Relaxed structures: P21/c La2SiO5(100) on I-42d CuInS2(101)

2 cells of La2SiO5(100) on 3 of CuInS2(101), with [001] along [11-1]; the film is strained by +0.5% and −3.4% in the plane and +1.8% along its normal. The learned potential PET-MAD placed the film on the substrate, for up to three pairs of terminations. DFT then relaxed up to 6 Å on each side of the interface, with the rest of the substrate held and the rest of the film rigid, and the same atoms of each slab alone.

The interface (30 Cu, 30 In, 48 La, 120 O, 60 S and 24 Si atoms), relaxed in r2SCAN+rVV10:
312
Lattice="-2.7485 6.1944 0 -13.7427 -6.1944 0 0 0 64" pbc="T T F"
S -12.278 -4.136 6.787
S -9.529 2.058 6.787
S -4.032 2.058 6.787
Cu -13.749 -5.532 7.424
Cu -11 0.662 7.424
Cu -5.503 0.662 7.424
Cu -13.433 -2.775 8.075
Cu -7.936 -2.775 8.075
Cu -5.187 3.42 8.075
S -12.501 -0.626 8.254
S -7.004 -0.626 8.254
S -1.507 -0.626 8.254
In -11.098 -4.754 8.835
In -8.35 1.441 8.835
In -2.853 1.441 8.835
S -15.016 -2.957 9.619
S -9.519 -2.957 9.619
S -6.77 3.237 9.619
In -10.993 -1.04 10.203
In -5.496 -1.04 10.203
In -2.747 5.154 10.203
S -12.349 -5.336 10.942
S -9.6 0.859 10.942
S -4.103 0.859 10.942
Cu -13.73 -3.565 11.425
Cu -8.233 -3.566 11.425
Cu -5.484 2.629 11.425
S -12.528 -1.709 12.037
S -7.031 -1.709 12.037
S -4.282 4.486 12.037
Cu -13.743 0.145 12.652
Cu -8.246 0.145 12.652
Cu -2.749 0.145 12.652
S -9.62 -4.267 13.125
S -6.871 1.927 13.125
S -1.374 1.927 13.125
In -10.994 -2.343 13.884
In -5.497 -2.343 13.884
In -2.749 3.852 13.884
S -14.957 -0.489 14.5
S -9.46 -0.489 14.5
S -3.963 -0.489 14.5
In -13.743 -4.83 15.116
In -10.994 1.364 15.116
In -5.497 1.364 15.116
S -12.368 -2.906 15.874
S -6.871 -2.906 15.874
S -4.123 3.289 15.874
Cu -13.743 -1.123 16.347
Cu -8.246 -1.123 16.347
Cu -2.748 -1.123 16.347
S -12.528 0.73 16.963
S -7.031 0.73 16.963
S -1.534 0.73 16.963
Cu -10.994 -3.611 17.579
Cu -8.246 2.584 17.579
Cu -2.749 2.584 17.579
S -15.117 -1.828 18.052
S -9.62 -1.828 18.052
S -4.123 -1.828 18.052
In -13.743 -6.098 18.81
In -10.994 0.097 18.81
In -5.497 0.096 18.81
S -12.209 -4.244 19.426
S -9.46 1.95 19.426
S -3.963 1.95 19.426
In -13.743 -2.391 20.042
In -8.246 -2.391 20.042
In -5.497 3.803 20.042
S -12.368 -0.467 20.801
S -6.871 -0.467 20.801
S -1.374 -0.467 20.801
Cu -10.994 -4.878 21.274
Cu -8.246 1.316 21.274
Cu -2.749 1.316 21.274
S -9.78 -3.025 21.889
S -7.031 3.17 21.889
S -1.534 3.17 21.889
Cu -10.994 -1.171 22.505
Cu -5.497 -1.171 22.505
Cu -2.749 5.023 22.505
S -15.117 0.611 22.978
S -9.62 0.611 22.978
S -4.123 0.611 22.978
In -13.743 -3.659 23.737
In -8.246 -3.659 23.737
In -5.497 2.536 23.737
S -12.209 -1.805 24.352
S -6.712 -1.805 24.352
S -3.963 4.389 24.352
In -13.743 0.048 24.968
In -8.246 0.048 24.968
In -2.749 0.048 24.968
S -9.663 -4.229 25.712
S -6.822 1.95 25.738
S -1.369 1.98 25.761
Cu -5.423 -2.387 26.172
Cu -2.757 3.764 26.241
Cu -11.081 -2.492 26.275
S -9.78 -0.64 26.771
S -4.235 -0.557 26.843
S -15.304 -0.531 26.797
Cu -11.218 1.03 27.453
Cu -5.432 1.324 27.506
Cu -13.781 -4.881 27.555
S -9.767 2.856 27.562
S -4.145 3.17 28.003
S -12.318 -3.163 28.11
In -8.121 -1.324 28.491
In -13.662 -1.106 28.564
In -2.768 -1.074 28.837
In -7.739 2.44 28.771
S -6.549 0.415 29.334
S -1.325 0.821 29.443
S -12.146 0.601 29.47
In -10.726 -3.591 30.068
In -2.826 2.711 30.074
S -15.192 -1.463 30.438
S -7.096 4.055 30.39
S -9.267 -1.715 30.527
O -3.67 2.621 31.95
O -11.661 -3.652 31.982
La -0.378 0.296 32.513
O -9.241 1.329 32.525
La -7.132 -2.633 32.638
La -6.718 1.326 32.62
La -13.186 -1.741 32.699
O -2.463 -0.689 32.659
O -11.037 -0.888 32.813
O -5.205 -0.329 32.798
O -9.089 -3.948 32.948
O -1.192 2.436 33.054
Si -10.642 -4.24 33.186
Si -2.718 3.041 33.209
Si -3.872 -1.089 33.33
Si -9.777 -0.026 33.298
O -13.928 0.403 33.255
O -8.278 -0.747 33.394
O -7.106 3.52 33.354
O -2.388 4.603 33.466
O -3.348 2.584 34.648
O -10.945 -3.737 34.725
O -13.942 -5.599 34.929
O -10.085 0.172 34.924
O -6.645 1.261 34.936
O -6.971 -2.639 34.958
O -13.464 -1.838 34.961
O -3.675 -0.834 34.963
La -14.491 0.243 35.709
La -14.785 -3.657 35.817
La -7.896 -0.551 35.849
La -7.528 3.301 35.855
La -11.159 2.021 36.027
La -4.213 5.072 36.014
La -11.425 -1.787 36.103
La -4.546 1.156 36.106
O -9.264 -2.155 36.947
O -12.412 0.23 36.906
O -5.405 3.265 36.932
O -15.611 -1.618 37.041
O -2.344 0.89 36.962
O -12.655 -4.003 37.066
O -5.777 -0.927 37.074
O -8.71 1.483 37.069
Si -12.35 -3.642 38.632
O -11.803 -2.094 38.556
Si -5.479 -0.545 38.632
O -4.931 1.003 38.556
Si -9.194 1.49 38.626
O -10.711 2.1 38.553
Si -2.323 4.587 38.626
O -3.84 5.197 38.553
O -11.049 -4.402 39.249
O -4.178 -1.305 39.249
O -9.489 0.001 39.233
O -2.617 3.098 39.233
La -9.387 -2.409 39.436
La -12.083 0.104 39.433
La -2.515 0.688 39.436
La -5.211 3.201 39.433
O -13.581 -3.954 39.611
O -15.043 -0.854 39.603
O -6.709 -0.857 39.611
O -8.172 2.244 39.603
O -10.723 -1.263 41.241
O -3.852 1.834 41.241
O -12.012 1.83 41.252
O -5.141 4.927 41.252
La -12.215 -5.324 41.422
La -14.917 -2.812 41.418
La -5.344 -2.226 41.422
La -8.045 0.285 41.418
O -7.941 -2.122 41.621
O -13.255 -0.818 41.605
O -1.07 0.975 41.621
O -6.384 2.279 41.605
Si -8.238 -3.611 42.226
Si -11.952 -1.578 42.221
Si -1.366 -0.513 42.226
Si -5.081 1.519 42.221
O -12.495 -3.127 42.299
O -5.623 -0.03 42.299
O -9.469 1.972 42.299
O -2.598 5.069 42.299
O -8.686 -3.612 43.804
O -11.658 -1.22 43.795
O -1.815 -0.515 43.804
O -4.787 1.877 43.795
O -15.021 -3.067 43.892
O -8.15 0.031 43.892
O -14.717 0.797 43.898
O -7.846 3.894 43.898
La -12.837 -3.359 44.779
La -15.945 -1.045 44.779
La -5.965 -0.262 44.779
La -9.073 2.052 44.779
La -9.517 -1.557 45.028
La -12.626 0.758 45.031
La -2.646 1.541 45.028
La -5.755 3.855 45.031
O -10.745 -3.399 45.911
O -3.874 -0.302 45.911
O -10.442 0.466 45.915
O -3.57 3.563 45.915
O -14.027 -5.185 46.004
O -7.155 -2.087 46.004
O -13.804 -1.382 46.013
O -6.932 1.715 46.013
O -9.124 -1.478 47.507
O -12.964 0.523 47.511
O -2.253 1.619 47.507
O -6.092 3.62 47.511
Si -7.607 -2.088 47.581
Si -13.511 -1.025 47.587
Si -0.735 1.009 47.581
Si -6.64 2.072 47.587
O -12.21 -1.785 48.204
O -5.339 1.312 48.204
O -10.65 2.618 48.188
O -3.778 5.715 48.188
La -10.495 -3.474 48.388
La -3.624 -0.377 48.388
La -10.548 0.208 48.391
La -3.677 3.305 48.391
O -13.456 -4.431 48.558
O -14.742 -1.337 48.565
O -6.584 -1.334 48.558
O -7.871 1.76 48.565
O -10.424 -1.748 50.207
O -3.553 1.349 50.207
O -11.884 1.354 50.196
O -5.013 4.451 50.196
La -13.376 -2.707 50.377
La -16.078 -0.195 50.372
La -6.505 0.39 50.377
La -9.206 2.902 50.372
O -11.668 -4.396 50.56
O -4.796 -1.299 50.56
O -9.102 0.495 50.576
O -2.231 3.592 50.576
Si -9.399 -0.994 51.181
Si -13.113 1.038 51.175
Si -2.527 2.103 51.181
Si -6.242 4.136 51.175
O -7.882 -1.606 51.254
O -13.656 -0.51 51.254
O -1.01 1.491 51.254
O -6.784 2.587 51.254
O -9.878 -0.982 52.742
O -12.807 1.406 52.737
O -3.006 2.115 52.742
O -5.936 4.503 52.737
O -13.098 -2.781 52.842
O -16.206 -0.46 52.84
O -6.226 0.316 52.842
O -9.335 2.637 52.84
La -14.303 -4.59 53.727
La -7.432 -1.493 53.727
La -14.055 -0.763 53.719
La -7.183 2.334 53.719
La -11.027 -2.826 54.007
La -4.156 0.272 54.007
La -10.674 1.05 54.013
La -3.803 4.147 54.013
O -12.024 -4.948 54.917
O -8.828 -3.02 54.896
O -5.153 -1.851 54.917
O -11.995 -0.73 54.897
O -1.957 0.077 54.896
O -8.427 0.389 54.928
O -5.124 2.367 54.897
O -1.556 3.486 54.928
O -11.536 -2.981 56.461
O -4.665 0.116 56.461
O -10.227 1.325 56.468
O -3.356 4.423 56.468
Si -11.939 -4.583 56.552
Si -5.068 -1.485 56.552
Si -8.766 0.555 56.563
Si -1.894 3.652 56.563
O -13.378 -4.99 57.128
O -6.506 -1.893 57.128
La -8.596 -2.987 57.178
O -14.385 -1.742 57.16
La -12.176 -0.883 57.175
La -1.725 0.111 57.178
O -7.513 1.355 57.16
La -5.305 2.214 57.175
O -9.289 -0.832 57.258
O -13.319 1.071 57.265
O -2.418 2.266 57.258
O -6.447 4.168 57.265

The strained slab of P21/c La2SiO5(100) alone (48 La, 120 O and 24 Si atoms), relaxed in r2SCAN+rVV10:
192
Lattice="-2.7485 6.1944 0 -13.7427 -6.1944 0 0 0 38.4" pbc="T T F"
O -12.127 -3.68 6.805
O -5.256 -0.583 6.805
O -9.284 1.316 6.807
O -2.412 4.413 6.807
O -9.321 -3.797 6.938
La -7.221 -2.712 6.944
La -13.276 -1.722 6.944
O -11.072 -0.859 6.918
O -2.449 -0.7 6.938
La -0.35 0.386 6.944
La -6.405 1.375 6.944
O -4.2 2.238 6.918
Si -10.754 -4.207 7.531
Si -3.883 -1.11 7.531
Si -9.818 -0.062 7.523
Si -2.947 3.035 7.523
O -8.346 -0.822 7.622
O -13.922 0.384 7.627
O -1.475 2.276 7.622
O -7.051 3.481 7.627
O -13.873 -5.761 9.223
O -10.671 -3.836 9.166
O -7.002 -2.664 9.223
O -13.462 -1.859 9.221
O -3.8 -0.739 9.166
O -10.154 0.115 9.159
O -6.59 1.238 9.221
O -3.283 3.212 9.158
La -14.777 -3.644 10.087
La -7.906 -0.547 10.087
La -14.422 0.234 10.091
La -7.55 3.331 10.091
La -11.396 -1.835 10.386
La -4.525 1.262 10.386
La -11.144 1.995 10.379
La -4.272 5.092 10.379
O -12.358 0.182 11.249
O -5.486 3.279 11.249
O -9.237 -2.132 11.251
O -2.365 0.966 11.251
O -12.641 -3.999 11.359
O -15.572 -1.613 11.354
O -5.769 -0.902 11.359
O -8.701 1.484 11.354
O -10.697 2.107 12.848
O -3.826 5.205 12.848
Si -12.336 -3.634 12.928
O -11.788 -2.086 12.852
Si -5.465 -0.537 12.928
O -4.917 1.011 12.852
Si -9.18 1.497 12.922
Si -2.309 4.595 12.922
O -11.035 -4.394 13.545
O -4.163 -1.297 13.545
O -9.474 0.009 13.528
O -2.603 3.106 13.528
La -9.372 -2.401 13.732
La -12.068 0.112 13.729
La -2.501 0.696 13.732
La -5.197 3.209 13.729
O -13.566 -3.946 13.906
O -15.029 -0.846 13.899
O -6.695 -0.849 13.906
O -8.157 2.251 13.899
O -10.708 -1.255 15.537
O -11.997 1.838 15.548
O -3.837 1.842 15.537
O -5.126 4.935 15.548
La -12.2 -5.316 15.717
La -14.902 -2.804 15.713
La -5.329 -2.219 15.717
La -8.031 0.293 15.713
O -7.926 -2.114 15.917
O -13.241 -0.811 15.901
O -1.055 0.983 15.917
O -6.369 2.287 15.901
Si -8.223 -3.603 16.522
Si -11.938 -1.57 16.516
Si -1.352 -0.505 16.522
Si -5.066 1.527 16.516
O -12.48 -3.119 16.595
O -5.609 -0.022 16.595
O -9.455 1.979 16.595
O -2.583 5.077 16.595
O -8.672 -3.604 18.1
O -11.644 -1.212 18.091
O -1.8 -0.507 18.1
O -4.772 1.885 18.091
O -15.006 -3.059 18.187
O -8.135 0.039 18.187
O -14.703 0.805 18.193
O -7.832 3.902 18.193
La -12.822 -3.352 19.075
La -15.93 -1.038 19.075
La -5.951 -0.254 19.075
La -9.059 2.06 19.075
La -9.503 -1.549 19.324
La -12.612 0.765 19.326
La -2.631 1.548 19.324
La -5.741 3.862 19.326
O -10.731 -3.391 20.207
O -3.859 -0.294 20.207
O -10.427 0.474 20.211
O -3.556 3.571 20.211
O -14.012 -5.177 20.3
O -7.141 -2.08 20.3
O -13.789 -1.375 20.308
O -6.918 1.723 20.308
O -9.11 -1.47 21.803
O -12.949 0.531 21.807
O -2.238 1.627 21.803
O -6.078 3.628 21.807
Si -7.592 -2.08 21.877
Si -13.497 -1.017 21.883
Si -0.721 1.017 21.877
Si -6.626 2.08 21.883
O -12.196 -1.778 22.5
O -5.324 1.32 22.5
O -10.635 2.625 22.483
O -3.764 5.723 22.483
La -10.481 -3.466 22.683
La -3.61 -0.369 22.683
La -10.534 0.216 22.686
La -3.662 3.313 22.686
O -13.441 -4.423 22.854
O -14.727 -1.329 22.861
O -6.57 -1.326 22.854
O -7.856 1.768 22.861
O -10.41 -1.74 24.503
O -11.87 1.362 24.492
O -3.539 1.357 24.503
O -4.998 4.459 24.492
La -13.362 -2.699 24.672
La -16.063 -0.187 24.668
La -6.49 0.398 24.672
La -9.192 2.91 24.668
O -11.653 -4.388 24.856
O -4.782 -1.291 24.856
O -9.088 0.502 24.872
O -2.216 3.6 24.872
O -7.867 -1.598 25.55
Si -9.384 -0.986 25.476
O -13.641 -0.503 25.549
Si -13.099 1.046 25.471
O -0.996 1.499 25.55
Si -2.513 2.111 25.476
O -6.77 2.595 25.549
Si -6.227 4.143 25.471
O -9.863 -0.974 27.038
O -12.793 1.414 27.033
O -2.992 2.123 27.038
O -5.922 4.511 27.033
O -13.083 -2.773 27.138
O -16.192 -0.452 27.136
O -6.212 0.324 27.138
O -9.321 2.645 27.136
La -14.289 -4.582 28.023
La -7.418 -1.485 28.023
La -14.04 -0.755 28.014
La -7.169 2.342 28.014
La -11.013 -2.818 28.303
La -4.142 0.279 28.303
La -10.659 1.058 28.308
La -3.788 4.155 28.308
O -12.01 -4.94 29.213
O -8.814 -3.012 29.192
O -15.284 -2.7 29.223
O -5.138 -1.843 29.213
O -11.981 -0.722 29.193
O -1.942 0.085 29.192
O -8.413 0.397 29.223
O -5.11 2.375 29.193
Si -11.925 -4.575 30.848
O -11.522 -2.974 30.756
Si -5.054 -1.478 30.848
O -4.65 0.124 30.756
O -10.213 1.333 30.764
O -3.341 4.43 30.764
Si -8.751 0.562 30.859
Si -1.88 3.66 30.859
O -13.363 -4.982 31.424
O -6.492 -1.885 31.424
La -8.582 -2.979 31.473
O -14.37 -1.734 31.456
La -12.162 -0.875 31.471
La -1.71 0.118 31.473
O -7.499 1.363 31.456
La -5.29 2.222 31.471
O -9.275 -0.824 31.554
O -13.304 1.079 31.561
O -2.403 2.273 31.554
O -6.433 4.176 31.561

The interface (30 Cu, 30 In, 48 La, 120 O, 60 S and 24 Si atoms), relaxed in r2SCAN+rVV10:
312
Lattice="-2.7485 6.1944 0 -13.7427 -6.1944 0 0 0 64" pbc="T T F"
S -12.39 -0.529 6.71
S -6.893 -0.529 6.71
S -1.396 -0.528 6.71
S -14.881 -2.906 7.91
S -9.383 -2.906 7.91
S -6.635 3.288 7.91
In -13.353 1.217 7.994
In -7.856 1.217 7.994
In -2.358 1.217 7.994
In -10.977 -1.175 8.575
In -5.48 -1.175 8.575
In -2.731 5.019 8.575
S -12.477 -5.368 9.492
S -9.729 0.827 9.492
S -4.232 0.827 9.492
Cu -13.845 -3.522 9.85
Cu -8.348 -3.522 9.85
Cu -5.6 2.672 9.85
S -12.506 -1.733 10.494
S -7.009 -1.733 10.494
S -4.26 4.461 10.494
Cu -13.725 0.115 11.096
Cu -8.227 0.115 11.096
Cu -2.73 0.115 11.096
S -9.634 -4.272 11.606
S -6.885 1.922 11.606
S -1.388 1.922 11.606
In -10.994 -2.343 12.354
In -5.497 -2.343 12.354
In -2.749 3.852 12.354
S -14.957 -0.489 12.97
S -9.46 -0.489 12.97
S -3.963 -0.489 12.97
In -13.743 -4.83 13.585
In -10.994 1.364 13.585
In -5.497 1.364 13.585
S -12.368 -2.906 14.344
S -6.871 -2.906 14.344
S -4.123 3.289 14.344
Cu -13.743 -1.123 14.817
Cu -8.246 -1.123 14.817
Cu -2.748 -1.123 14.817
S -12.528 0.73 15.433
S -7.031 0.73 15.433
S -1.534 0.73 15.433
Cu -10.994 -3.611 16.048
Cu -8.246 2.584 16.048
Cu -2.749 2.584 16.048
S -15.117 -1.828 16.521
S -9.62 -1.828 16.521
S -4.123 -1.828 16.521
In -13.743 -6.098 17.28
In -10.994 0.097 17.28
In -5.497 0.096 17.28
S -12.209 -4.244 17.896
S -9.46 1.95 17.896
S -3.963 1.95 17.896
In -13.743 -2.391 18.512
In -8.246 -2.391 18.512
In -5.497 3.803 18.512
S -12.368 -0.467 19.27
S -6.871 -0.467 19.27
S -1.374 -0.467 19.27
Cu -10.994 -4.878 19.743
Cu -8.246 1.316 19.743
Cu -2.749 1.316 19.743
S -9.78 -3.025 20.359
S -7.031 3.17 20.359
S -1.534 3.17 20.359
Cu -10.994 -1.171 20.975
Cu -5.497 -1.171 20.975
Cu -2.749 5.023 20.975
S -15.117 0.611 21.448
S -9.62 0.611 21.448
S -4.123 0.611 21.448
In -13.743 -3.659 22.206
In -8.246 -3.659 22.206
In -5.497 2.536 22.206
S -12.209 -1.805 22.822
S -6.712 -1.805 22.822
S -3.963 4.389 22.822
In -13.743 0.048 23.438
In -8.246 0.048 23.438
In -2.749 0.048 23.438
S -9.62 -4.222 24.197
S -6.871 1.973 24.197
S -1.374 1.973 24.197
Cu -10.994 -2.439 24.669
Cu -5.497 -2.439 24.669
Cu -2.749 3.755 24.669
S -15.277 -0.586 25.285
S -9.78 -0.586 25.285
S -4.282 -0.586 25.285
Cu -13.749 -4.931 25.907
Cu -10.985 1.273 25.893
Cu -5.458 1.29 25.87
S -6.929 -3.083 26.326
S -12.347 -3.174 26.382
S -4.088 3.055 26.389
In -13.726 -1.259 27.127
In -5.496 4.949 27.122
In -8.313 -1.214 27.183
S -6.844 0.732 27.607
S -12.177 0.588 27.739
S -1.25 0.638 27.754
In -8.35 2.577 28.344
In -10.963 -3.75 28.379
In -2.82 2.451 28.468
S -4.245 -1.608 29.096
Cu -5.265 0.372 29.09
S -9.573 -1.868 29.25
S -15.078 -1.841 29.184
Cu -16.172 0.133 29.217
Cu -10.55 0.137 29.202
S -4.415 2.047 30.241
S -12.253 -4.521 30.312
S -9.561 1.816 30.271
Cu -13.905 -3.058 30.563
Cu -5.545 3.928 30.61
Cu -8.124 -2.793 30.912
O -13.951 -2.832 32.548
O -8.648 -1.782 32.451
O -5.579 4.534 32.46
O -6.836 0.314 32.635
O -12.305 1.708 32.627
La -11.046 -2.782 32.688
La -14.573 -0.575 32.654
La -4.126 0.324 32.686
O -1.851 1.114 32.673
La -7.68 2.409 32.66
O -2.834 4.45 32.745
O -9.592 1.173 33.237
Si -14.416 -4.228 33.323
Si -7.44 -1.067 33.262
Si -4.261 4.02 33.33
O -12.899 -4.886 33.444
O -6.003 -1.871 33.38
O -11.712 -0.641 33.359
Si -11.165 0.916 33.462
O -4.666 2.436 33.485
O -7.908 -1.008 34.858
O -1.029 2.182 34.929
O -4.281 4.469 34.928
O -11.2 -2.893 34.972
O -14.362 -0.605 34.976
O -4.32 0.169 35.014
O -7.446 2.502 35.012
O -11.272 1.236 35.092
La -12.509 -4.694 35.885
La -5.631 -1.613 35.867
La -12.192 -0.846 35.912
La -5.292 2.27 35.881
La -8.893 0.942 36.061
La -2.019 4.064 36.147
La -9.148 -2.888 36.197
La -2.281 0.225 36.181
O -10.093 -0.87 37.021
O -3.217 2.249 37.035
O -9.732 2.995 37.008
O -2.854 6.118 37.035
O -13.332 -2.674 37.139
O -6.457 0.42 37.132
O -6.256 4.244 37.14
O -13.168 1.14 37.155
O -9.546 -3.136 38.634
O -15.326 -2.039 38.63
O -2.675 -0.039 38.634
O -8.455 1.058 38.63
Si -13.809 -2.65 38.704
Si -6.938 0.448 38.704
Si -12.842 1.511 38.71
Si -5.971 4.608 38.71
O -14.104 -4.138 39.311
O -7.232 -1.041 39.311
O -11.541 0.75 39.327
O -4.67 3.848 39.327
La -9.826 -0.938 39.511
La -2.955 2.159 39.511
La -9.879 2.744 39.514
La -3.007 5.841 39.514
O -11.324 -4.996 39.689
O -12.787 -1.895 39.681
O -4.453 -1.898 39.689
O -5.915 1.202 39.681
O -8.466 -2.305 41.319
O -9.755 0.788 41.33
O -1.595 0.793 41.319
O -2.884 3.885 41.33
La -12.66 -3.854 41.496
La -5.789 -0.756 41.496
La -12.707 -0.171 41.5
La -5.835 2.926 41.5
O -10.998 -1.86 41.683
O -15.304 -0.067 41.699
O -4.127 1.237 41.683
O -8.433 3.031 41.699
Si -9.695 -2.62 42.299
Si -15.601 -1.555 42.304
Si -2.824 0.477 42.299
Si -8.73 1.542 42.304
O -10.238 -4.169 42.377
O -14.084 -2.168 42.377
O -3.367 -1.072 42.377
O -7.213 0.93 42.377
O -9.402 -2.262 43.873
O -2.53 0.836 43.873
O -9.178 1.54 43.882
O -2.307 4.637 43.882
O -12.764 -4.108 43.969
O -5.893 -1.011 43.969
O -12.461 -0.244 43.976
O -5.589 2.853 43.976
La -10.58 -4.401 44.857
La -13.688 -2.087 44.857
La -3.709 -1.304 44.857
La -6.817 1.01 44.857
La -7.261 -2.598 45.106
La -10.37 -0.284 45.109
La -0.389 0.499 45.106
La -3.498 2.813 45.109
O -8.185 -0.576 45.993
O -11.237 1.753 45.989
O -1.314 2.521 45.993
O -4.366 4.851 45.989
O -11.547 -2.424 46.091
O -14.519 -0.032 46.082
O -4.676 0.673 46.091
O -7.647 3.065 46.082
O -13.739 -5.617 47.585
O -6.867 -2.52 47.585
O -10.707 -0.519 47.589
O -3.836 2.578 47.589
Si -11.255 -2.067 47.665
Si -14.97 -0.033 47.659
Si -4.384 1.03 47.665
Si -8.099 3.064 47.659
O -9.953 -2.827 48.282
O -15.265 -1.521 48.266
O -3.082 0.27 48.282
O -8.393 1.576 48.266
La -8.291 -0.834 48.469
La -10.987 1.679 48.466
La -1.42 2.264 48.469
La -4.116 4.776 48.466
O -12.485 -2.379 48.644
O -13.948 0.721 48.636
O -5.614 0.718 48.644
O -7.076 3.819 48.636
O -8.168 -2.789 50.285
O -9.627 0.312 50.274
O -1.296 0.308 50.285
O -2.756 3.409 50.274
La -11.119 -3.749 50.455
La -13.821 -1.237 50.45
La -4.248 -0.652 50.455
La -6.95 1.86 50.45
O -12.159 0.756 50.638
O -5.288 3.854 50.638
O -13.717 -3.644 50.654
O -6.845 -0.547 50.654
Si -14.014 -5.133 51.259
Si -7.142 -2.036 51.259
O -11.399 -1.552 51.332
Si -10.857 -0.003 51.253
O -15.245 0.449 51.332
O -4.528 1.545 51.332
Si -3.985 3.094 51.253
O -8.374 3.546 51.332
O -7.621 -2.024 52.82
O -10.551 0.364 52.815
O -0.75 1.073 52.82
O -3.679 3.461 52.815
O -10.841 -3.823 52.92
O -13.95 -1.502 52.918
O -3.97 -0.726 52.92
O -7.078 1.595 52.918
La -11.798 -1.805 53.797
La -14.795 0.563 53.806
La -4.927 1.292 53.797
La -7.924 3.66 53.806
La -8.771 -3.867 54.085
La -1.899 -0.77 54.085
La -8.417 0.009 54.09
La -1.546 3.106 54.09
O -13.042 -3.75 55.006
O -9.739 -1.772 54.975
O -6.171 -0.652 55.006
O -12.516 0.204 54.995
O -2.868 1.325 54.975
O -9.32 2.132 54.974
O -5.645 3.301 54.995
O -2.449 5.23 54.974
O -9.279 -4.023 56.539
O -14.842 -2.814 56.546
O -2.408 -0.926 56.539
O -7.97 0.284 56.546
Si -13.381 -3.584 56.641
Si -6.509 -0.487 56.641
Si -12.431 0.57 56.63
Si -5.56 3.667 56.63
O -12.128 -2.784 57.238
O -13.87 0.163 57.206
O -5.257 0.314 57.238
O -6.998 3.26 57.206
O -13.904 -4.971 57.337
La -9.919 -1.925 57.253
O -7.033 -1.873 57.337
La -15.959 -0.931 57.256
O -11.062 0.029 57.343
La -3.048 1.172 57.253
La -9.088 2.166 57.256
O -4.191 3.126 57.343
